Relaxed structures from a DFT study of tmm adsorbed on Si-terminated tetragonal MoSi2(112)

They can include metastable forms and reference structures, such as a clean host or a free molecule. Learned potentials proposed many of the starting structures, and made any amorphous part.

A slab (C4H6Mo24Si60), relaxed in rev-vdW-DF2 with the first 48 atoms held:
94
Lattice="12.8556 0 0 -3.222 9.6417 0 0 0 25" pbc="T T F"
Si 3.178 3.18 6
Si 9.606 3.18 6
Si -0.039 6.394 6
Si 6.389 6.394 6
Si 3.172 9.608 6
Si 9.6 9.608 6
Si 5.609 2.397 6.673
Si 12.036 2.397 6.673
Si 2.392 5.611 6.673
Si 8.82 5.611 6.673
Si -0.825 8.825 6.673
Si 5.603 8.825 6.673
Mo 1.581 1.583 7.321
Mo 8.009 1.583 7.321
Mo 4.793 4.797 7.321
Mo 11.22 4.797 7.321
Mo 1.576 8.011 7.321
Mo 8.004 8.011 7.321
Si 3.982 0.769 7.968
Si 10.41 0.769 7.968
Si 0.765 3.983 7.968
Si 7.193 3.983 7.968
Si 3.977 7.197 7.968
Si 10.404 7.197 7.968
Si 3.196 3.199 8.641
Si 9.624 3.199 8.641
Si -0.02 6.413 8.641
Si 6.407 6.413 8.641
Si 3.191 9.627 8.641
Si 9.619 9.627 8.641
Mo 5.597 2.385 9.289
Mo 12.024 2.385 9.289
Mo 2.38 5.599 9.289
Mo 8.808 5.599 9.289
Mo -0.836 8.813 9.289
Mo 5.591 8.813 9.289
Si 1.57 1.571 9.937
Si 7.997 1.571 9.937
Si 4.781 4.785 9.937
Si 11.209 4.785 9.937
Si 1.564 7.999 9.937
Si 7.992 7.999 9.937
Si 4 0.787 10.609
Si 10.428 0.787 10.609
Si 0.784 4.001 10.609
Si 7.212 4.001 10.609
Si 3.995 7.215 10.609
Si 10.423 7.215 10.609
Mo 3.18 9.615 11.226
Mo 3.191 3.191 11.274
Mo 9.622 3.196 11.262
Mo -0.027 6.404 11.256
Mo 6.394 6.409 11.269
Mo 9.615 9.613 11.263
Si 12.05 2.364 11.837
Si 2.396 5.62 11.844
Si 8.784 5.633 11.834
Si -0.829 8.843 11.848
Si 5.601 2.407 11.856
Si 5.63 8.808 11.855
Si 8.014 1.581 12.625
Si -1.601 4.829 12.609
Si 1.561 7.982 12.723
Si 1.568 1.581 12.785
Si 4.819 4.78 12.766
Si 7.987 8.001 12.844
Mo 4.038 0.806 13.182
Mo 10.421 0.809 13.153
Mo 0.793 4.032 13.172
Mo 7.234 3.99 13.162
Mo -2.402 7.223 13.168
Mo 4.016 7.247 13.179
Si 3.15 9.565 13.731
Si 3.229 3.14 13.879
Si -0.003 6.388 13.86
Si 6.407 6.389 13.894
Si 9.583 9.633 13.873
Si 11.817 2.692 14.223
Si 9.133 5.373 14.211
Si 9.338 2.9 14.328
Si 2.606 5.523 14.305
Si -0.693 8.8 14.315
Si 5.969 2.225 14.479
Si 5.494 9.098 14.468
C 8.892 2.432 16.312
C 8.311 0.001 16.38
C 7.89 1.406 16.403
C 6.477 1.808 16.389
H 5.788 1.018 16.717
H 9.879 2.137 16.689
H 8.575 3.408 16.698
H 4.316 8.944 16.726
H 6.302 2.738 16.947
H 6.034 9.482 16.917

A slab (C4H6Mo24Si60), relaxed in rev-vdW-DF2 with the first 48 atoms held:
94
Lattice="12.8556 0 0 -3.222 9.6417 0 0 0 25" pbc="T T F"
Si 3.178 3.18 6
Si 9.606 3.18 6
Si -0.039 6.394 6
Si 6.389 6.394 6
Si 3.172 9.608 6
Si 9.6 9.608 6
Si 5.609 2.397 6.673
Si 12.036 2.397 6.673
Si 2.392 5.611 6.673
Si 8.82 5.611 6.673
Si -0.825 8.825 6.673
Si 5.603 8.825 6.673
Mo 1.581 1.583 7.321
Mo 8.009 1.583 7.321
Mo 4.793 4.797 7.321
Mo 11.22 4.797 7.321
Mo 1.576 8.011 7.321
Mo 8.004 8.011 7.321
Si 3.982 0.769 7.968
Si 10.41 0.769 7.968
Si 0.765 3.983 7.968
Si 7.193 3.983 7.968
Si 3.977 7.197 7.968
Si 10.404 7.197 7.968
Si 3.196 3.199 8.641
Si 9.624 3.199 8.641
Si -0.02 6.413 8.641
Si 6.407 6.413 8.641
Si 3.191 9.627 8.641
Si 9.619 9.627 8.641
Mo 5.597 2.385 9.289
Mo 12.024 2.385 9.289
Mo 2.38 5.599 9.289
Mo 8.808 5.599 9.289
Mo -0.836 8.813 9.289
Mo 5.591 8.813 9.289
Si 1.57 1.571 9.937
Si 7.997 1.571 9.937
Si 4.781 4.785 9.937
Si 11.209 4.785 9.937
Si 1.564 7.999 9.937
Si 7.992 7.999 9.937
Si 4 0.787 10.609
Si 10.428 0.787 10.609
Si 0.784 4.001 10.609
Si 7.212 4.001 10.609
Si 3.995 7.215 10.609
Si 10.423 7.215 10.609
Mo 9.608 9.617 11.229
Mo 3.193 3.196 11.253
Mo 9.622 3.19 11.272
Mo -0.034 6.412 11.267
Mo 6.403 6.405 11.259
Mo 3.188 9.616 11.255
Si 5.616 2.4 11.844
Si 2.401 5.615 11.841
Si 8.825 5.615 11.845
Si 5.591 8.846 11.848
Si 12.032 2.409 11.861
Si -0.806 8.815 11.86
Si 1.581 1.578 12.707
Si 4.782 4.791 12.743
Si 7.989 7.972 12.688
Si 8.007 1.577 12.762
Si 11.252 4.778 12.761
Si 1.557 8.02 12.79
Mo 4.003 0.81 13.142
Mo 10.464 0.804 13.179
Mo 0.81 4.004 13.151
Mo 7.234 4.021 13.168
Mo -2.415 7.249 13.181
Mo 4.016 7.235 13.17
Si 9.549 9.547 13.745
Si 9.672 3.133 13.88
Si 3.165 3.175 13.899
Si 6.416 6.348 13.864
Si -0.057 6.432 13.882
Si 3.182 9.609 13.855
Si 5.622 2.447 14.299
Si 9.062 5.499 14.302
Si 2.384 5.681 14.29
Si 5.838 8.716 14.308
Si -0.407 2.209 14.506
Si -0.98 9.188 14.497
C 1.892 0.005 16.369
C 0.051 1.855 16.376
C 1.495 1.451 16.521
H 12.22 1.071 16.734
C 2.443 2.394 16.747
H -2.116 8.964 16.726
H 3.489 2.12 16.891
H -0.145 2.78 16.941
H 2.175 3.44 16.899
H -0.405 9.446 16.93

A slab (C4H6Mo24Si60), relaxed in rev-vdW-DF2 with the first 48 atoms held:
94
Lattice="12.8556 0 0 -3.222 9.6417 0 0 0 25" pbc="T T F"
Si 3.178 3.18 6
Si 9.606 3.18 6
Si -0.039 6.394 6
Si 6.389 6.394 6
Si 3.172 9.608 6
Si 9.6 9.608 6
Si 5.609 2.397 6.673
Si 12.036 2.397 6.673
Si 2.392 5.611 6.673
Si 8.82 5.611 6.673
Si -0.825 8.825 6.673
Si 5.603 8.825 6.673
Mo 1.581 1.583 7.321
Mo 8.009 1.583 7.321
Mo 4.793 4.797 7.321
Mo 11.22 4.797 7.321
Mo 1.576 8.011 7.321
Mo 8.004 8.011 7.321
Si 3.982 0.769 7.968
Si 10.41 0.769 7.968
Si 0.765 3.983 7.968
Si 7.193 3.983 7.968
Si 3.977 7.197 7.968
Si 10.404 7.197 7.968
Si 3.196 3.199 8.641
Si 9.624 3.199 8.641
Si -0.02 6.413 8.641
Si 6.407 6.413 8.641
Si 3.191 9.627 8.641
Si 9.619 9.627 8.641
Mo 5.597 2.385 9.289
Mo 12.024 2.385 9.289
Mo 2.38 5.599 9.289
Mo 8.808 5.599 9.289
Mo -0.836 8.813 9.289
Mo 5.591 8.813 9.289
Si 1.57 1.571 9.937
Si 7.997 1.571 9.937
Si 4.781 4.785 9.937
Si 11.209 4.785 9.937
Si 1.564 7.999 9.937
Si 7.992 7.999 9.937
Si 4 0.787 10.609
Si 10.428 0.787 10.609
Si 0.784 4.001 10.609
Si 7.212 4.001 10.609
Si 3.995 7.215 10.609
Si 10.423 7.215 10.609
Mo -0.033 6.401 11.233
Mo 3.185 3.196 11.265
Mo 9.619 3.191 11.26
Mo 6.403 6.403 11.255
Mo 3.187 9.622 11.251
Mo 9.617 9.618 11.268
Si 5.622 2.4 11.841
Si 12.042 2.401 11.844
Si 8.808 5.632 11.846
Si 5.609 8.834 11.843
Si 2.404 5.603 11.858
Si -0.826 8.83 11.862
Si 11.208 4.76 12.68
Si 1.565 7.994 12.731
Si 1.613 1.56 12.754
Si 8.004 1.581 12.752
Si 4.773 4.808 12.779
Si 8.001 8.005 12.755
Mo 3.997 7.237 13.148
Mo 4.027 0.788 13.155
Mo 10.454 0.806 13.168
Mo 0.806 4.032 13.176
Mo 7.231 4.024 13.168
Mo -2.4 7.235 13.175
Si -0.122 6.3 13.806
Si 9.637 3.136 13.867
Si 3.155 3.218 13.877
Si 6.401 6.388 13.854
Si -3.189 9.559 13.875
Si 3.184 9.626 13.851
Si -0.57 2.278 14.298
Si 5.57 2.5 14.294
Si 9.052 5.502 14.303
Si 5.658 8.835 14.304
Si 2.236 5.965 14.484
Si -0.422 8.635 14.494
C 1.825 6.378 16.364
C -0.008 8.218 16.373
C 0.387 6.779 16.519
C -0.571 5.824 16.637
H -0.312 4.765 16.699
H -1.627 6.089 16.712
H 2.523 7.175 16.66
H 0.794 8.912 16.665
H 2.047 5.474 16.952
H -0.908 8.443 16.965

A slab (C4H6Mo24Si60), relaxed in rev-vdW-DF2 with the first 48 atoms held:
94
Lattice="12.8556 0 0 -3.222 9.6417 0 0 0 25" pbc="T T F"
Si 3.178 3.18 6
Si 9.606 3.18 6
Si -0.039 6.394 6
Si 6.389 6.394 6
Si 3.172 9.608 6
Si 9.6 9.608 6
Si 5.609 2.397 6.673
Si 12.036 2.397 6.673
Si 2.392 5.611 6.673
Si 8.82 5.611 6.673
Si -0.825 8.825 6.673
Si 5.603 8.825 6.673
Mo 1.581 1.583 7.321
Mo 8.009 1.583 7.321
Mo 4.793 4.797 7.321
Mo 11.22 4.797 7.321
Mo 1.576 8.011 7.321
Mo 8.004 8.011 7.321
Si 3.982 0.769 7.968
Si 10.41 0.769 7.968
Si 0.765 3.983 7.968
Si 7.193 3.983 7.968
Si 3.977 7.197 7.968
Si 10.404 7.197 7.968
Si 3.196 3.199 8.641
Si 9.624 3.199 8.641
Si -0.02 6.413 8.641
Si 6.407 6.413 8.641
Si 3.191 9.627 8.641
Si 9.619 9.627 8.641
Mo 5.597 2.385 9.289
Mo 12.024 2.385 9.289
Mo 2.38 5.599 9.289
Mo 8.808 5.599 9.289
Mo -0.836 8.813 9.289
Mo 5.591 8.813 9.289
Si 1.57 1.571 9.937
Si 7.997 1.571 9.937
Si 4.781 4.785 9.937
Si 11.209 4.785 9.937
Si 1.564 7.999 9.937
Si 7.992 7.999 9.937
Si 4 0.787 10.609
Si 10.428 0.787 10.609
Si 0.784 4.001 10.609
Si 7.212 4.001 10.609
Si 3.995 7.215 10.609
Si 10.423 7.215 10.609
Mo -0.025 6.411 11.247
Mo 3.183 3.19 11.271
Mo 9.632 3.191 11.297
Mo 6.395 6.41 11.268
Mo 3.2 9.631 11.321
Mo 9.6 9.61 11.268
Si 8.761 5.648 11.842
Si 12.069 2.34 11.854
Si 5.607 2.384 11.863
Si 2.388 5.61 11.861
Si -0.821 8.818 11.861
Si 5.581 8.836 11.854
Si -1.562 4.868 12.521
Si 8.012 1.587 12.562
Si 4.765 4.794 12.68
Si 1.547 7.997 12.73
Si 8.046 7.973 12.717
Si 1.549 1.585 12.768
Mo 7.214 3.99 13.126
Mo 4.035 0.801 13.172
Mo 10.418 0.819 13.183
Mo 0.781 4.033 13.182
Mo -2.4 7.218 13.177
Mo 4.018 7.218 13.163
Si 3.112 3.203 13.866
Si 6.401 6.221 13.91
Si -0.047 6.454 13.863
Si 9.519 9.629 13.899
Si 3.068 9.493 13.97
Si 9.358 5.084 14.129
Si 11.502 2.955 14.159
Si 6.058 8.514 14.248
Si 2.333 5.791 14.347
Si -0.967 9.109 14.331
Si 5.411 2.715 14.39
Si 8.985 2.637 14.481
C 6.82 0.216 16.051
H 4.452 9.201 16.238
C 7.013 1.603 16.315
C 8.357 2.189 16.327
C 5.837 2.459 16.326
H 2.651 9.431 16.409
H 9.117 1.494 16.71
H 6.003 3.467 16.726
H 4.945 1.986 16.755
H 8.388 3.143 16.872
